Relaxed structures: Mg(OH)2 on GaSe

In the stack, the two sheets are strained by up to about 3% to share a cell.

The stack (Ga6H8Mg4O8Se6), relaxed in r2SCAN+rVV10:
32
Lattice="6.3687 0 0 -3.1844 5.5155 0 0 0 25.2583" pbc="T T F"
Se 5.307 1.836 6.968
Se 2.123 3.675 6.968
Se -1.061 5.513 6.968
Ga 3.184 1.836 8.165
Ga 0 3.675 8.164
Ga 3.185 5.513 8.165
Ga 3.182 1.836 10.598
Ga 0.003 3.676 10.595
Ga 3.184 5.512 10.598
Se -1.061 1.839 11.788
Se 2.122 3.674 11.801
Se -1.061 5.51 11.797
H 1.903 1.084 14.287
H 5.087 1.09 14.291
H 0.311 3.845 14.28
H 3.492 3.844 14.283
O 1.899 1.098 15.247
O 0.306 3.849 15.241
O 3.498 3.85 15.244
O 5.083 1.086 15.252
Mg 0.31 0.177 16.262
Mg 3.494 0.177 16.261
Mg -1.282 2.934 16.261
Mg 1.902 2.935 16.26
O 0.311 2.011 17.283
O 3.495 2.011 17.283
O -1.281 4.768 17.282
O 1.903 4.767 17.283
H 0.31 2.006 18.244
H 3.494 2.006 18.244
H -1.282 4.764 18.243
H 1.902 4.763 18.244
